Relaxed crystal structures

V2Al5Ge5 (Cmcm), relaxed in PBEsol:
{"group": "Cmcm", "cell": {"a": 5.344, "b": 12.886, "c": 11.271}, "sites": [["V", "8g", 0.2475, 0.1105, 0.25], ["Al", "4c", 0, 0.2909, 0.25], ["Al", "8f", 0, 0.0412, 0.6273], ["Al", "8f", 0, 0.3333, 0.5468], ["Ge", "4c", 0, 0.78, 0.25], ["Ge", "8f", 0, 0.1574, 0.0576], ["Ge", "8f", 0, 0.469, 0.1315]]}
